Relaxed structures: La2Au3Al4Si2

One point defect at a time was put into La2Au3Al4Si2: La interstitial; B interstitial. The perfect cell has 33 atoms. Its lattice was held, and the atoms relaxed.

La2Au3Al4Si2 (Cmmm), relaxed in r2SCAN:
{"group": "Cmmm", "cell": {"a": 4.29, "b": 23.962, "c": 4.34}, "sites": [["Al", "4i", 0, 0.4386, 0], ["Al", "4j", 0, 0.0609, 0.5], ["Au", "2a", 0, 0, 0], ["Au", "4j", 0, 0.3784, 0.5], ["La", "4i", 0, 0.1757, 0], ["Si", "4j", 0, 0.2747, 0.5]]}

La2Au3Al4Si2 (Cmmm), relaxed in PBEsol:
{"group": "Cmmm", "cell": {"a": 4.264, "b": 23.869, "c": 4.295}, "sites": [["Al", "4i", 0, 0.4379, 0], ["Al", "4j", 0, 0.0617, 0.5], ["Au", "2a", 0, 0, 0], ["Au", "4j", 0, 0.3775, 0.5], ["La", "4i", 0, 0.1764, 0], ["Si", "4j", 0, 0.2745, 0.5]]}

A neutral La interstitial in La2Au3Al4Si2 (Cmmm), 33-atom cell, relaxed in r2SCAN:
{"group": "C2/m", "cell": {"a": 9.682, "b": 23.962, "c": 6.102, "beta": 109.04}, "sites": [["Al", "4g", 0, 0.4368, 0], ["Al", "4h", 0, 0.4374, 0.5], ["Al", "8j", 0.1878, 0.0671, 0.3229], ["Al", "8j", 0.1883, 0.0671, 0.8637], ["Au", "2a", 0, 0, 0], ["Au", "4h", 0, 0.1233, 0.5], ["Au", "4i", 0.1605, 0.5, 0.3307], ["Au", "8j", 0.1552, 0.3734, 0.8272], ["La", "2c", 0, 0, 0.5], ["La", "4g", 0, 0.175, 0], ["La", "8j", 0.1679, 0.3223, 0.3345], ["Si", "4h", 0, 0.2255, 0.5], ["Si", "8j", 0.164, 0.2729, 0.8335]]}

A neutral La interstitial in La2Au3Al4Si2 (Cmmm), 33-atom cell, relaxed in PBEsol:
{"group": "C2/m", "cell": {"a": 9.59, "b": 23.869, "c": 6.052, "beta": 108.8}, "sites": [["Al", "4g", 0, 0.4365, 0], ["Al", "4h", 0, 0.4369, 0.5], ["Al", "8j", 0.1864, 0.0682, 0.3233], ["Al", "8j", 0.1867, 0.068, 0.8625], ["Au", "2a", 0, 0, 0], ["Au", "4h", 0, 0.1236, 0.5], ["Au", "4i", 0.1615, 0.5, 0.3312], ["Au", "8j", 0.1546, 0.3726, 0.8273], ["La", "2c", 0, 0, 0.5], ["La", "4g", 0, 0.1756, 0], ["La", "8j", 0.1682, 0.3217, 0.3348], ["Si", "4h", 0, 0.2254, 0.5], ["Si", "8j", 0.1639, 0.2725, 0.8334]]}

A neutral B interstitial in La2Au3Al4Si2 (Cmmm), 33-atom cell, relaxed in r2SCAN:
{"group": "P-1", "cell": {"a": 6.102, "b": 9.614, "c": 12.922, "alpha": 107.44, "beta": 97.02, "gamma": 107.83}, "sites": [["Al", "2i", 0.049, 0.067, 0.6175], ["Al", "2i", 0.1132, 0.2754, 0.3791], ["Al", "2i", 0.2277, 0.3981, 0.6233], ["Al", "2i", 0.2716, 0.602, 0.3784], ["Al", "2i", 0.3893, 0.7276, 0.62], ["Al", "2i", 0.4372, 0.9362, 0.3791], ["Au", "1g", 0, 0.5, 0.5], ["Au", "2i", 0.0485, 0.7088, 0.2581], ["Au", "2i", 0.2695, 0.9534, 0.7288], ["Au", "2i", 0.3348, 0.1687, 0.5007], ["Au", "2i", 0.3778, 0.3745, 0.2575], ["B", "1d", 0.5, 0, 0], ["La", "2i", 0.1936, 0.689, 0.856], ["La", "2i", 0.1943, 0.9919, 0.1487], ["La", "2i", 0.4967, 0.6498, 0.1546], ["Si", "2i", 0.0467, 0.393, 0.946], ["Si", "2i", 0.2539, 0.2889, 0.0518], ["Si", "2i", 0.3286, 0.0837, 0.9274]]}

A neutral B interstitial in La2Au3Al4Si2 (Cmmm), 33-atom cell, relaxed in PBEsol:
{"group": "P-1", "cell": {"a": 6.052, "b": 9.549, "c": 12.862, "alpha": 107.35, "beta": 96.9, "gamma": 108.07}, "sites": [["Al", "2i", 0.0501, 0.0674, 0.619], ["Al", "2i", 0.1132, 0.275, 0.3782], ["Al", "2i", 0.2289, 0.399, 0.6249], ["Al", "2i", 0.2708, 0.6014, 0.3768], ["Al", "2i", 0.3905, 0.728, 0.6214], ["Al", "2i", 0.4364, 0.9355, 0.3777], ["Au", "1g", 0, 0.5, 0.5], ["Au", "2i", 0.0473, 0.708, 0.2565], ["Au", "2i", 0.2705, 0.9533, 0.7302], ["Au", "2i", 0.335, 0.1688, 0.5009], ["Au", "2i", 0.3767, 0.3737, 0.256], ["B", "1d", 0.5, 0, 0], ["La", "2i", 0.1943, 0.9906, 0.1471], ["La", "2i", 0.1951, 0.6897, 0.8581], ["La", "2i", 0.4955, 0.6486, 0.1525], ["Si", "2i", 0.0473, 0.3932, 0.9465], ["Si", "2i", 0.2535, 0.2883, 0.0522], ["Si", "2i", 0.3262, 0.0838, 0.9272]]}
